Relaxed surfaces of RbTa2Hf4N9 (Cmmm)

Miller indices refer to the conventional cell with roughly a = 4.4 Å, b = 22.2 Å, c = 4.4 Å. A slab's termination, or an adsorbate's site, needn't be the most stable one. Unless it was free, the lattice is the bulk crystal's, which may come from another functional.

A (010) slab (4 Hf, 9 N, 1 Rb and 2 Ta atoms), relaxed in r2SCAN with the first 2 atoms held:
16
Lattice="4.2895 0 0 0 4.3237 0 0 0 25.2917" pbc="T T F"
Rb 0 0 12.646
N 2.145 2.162 12.646
N 0 0 7.936
N 2.145 2.162 8.286
Hf 2.145 0 8.387
Hf 0 2.162 8.375
N 2.145 0 10.377
N 0 2.162 10.367
Ta 2.145 2.162 10.746
Ta 2.145 2.162 14.546
N 2.145 0 14.915
N 0 2.162 14.924
Hf 2.145 0 16.904
Hf 0 2.162 16.916
N 2.145 2.162 17.006
N 0 0 17.355
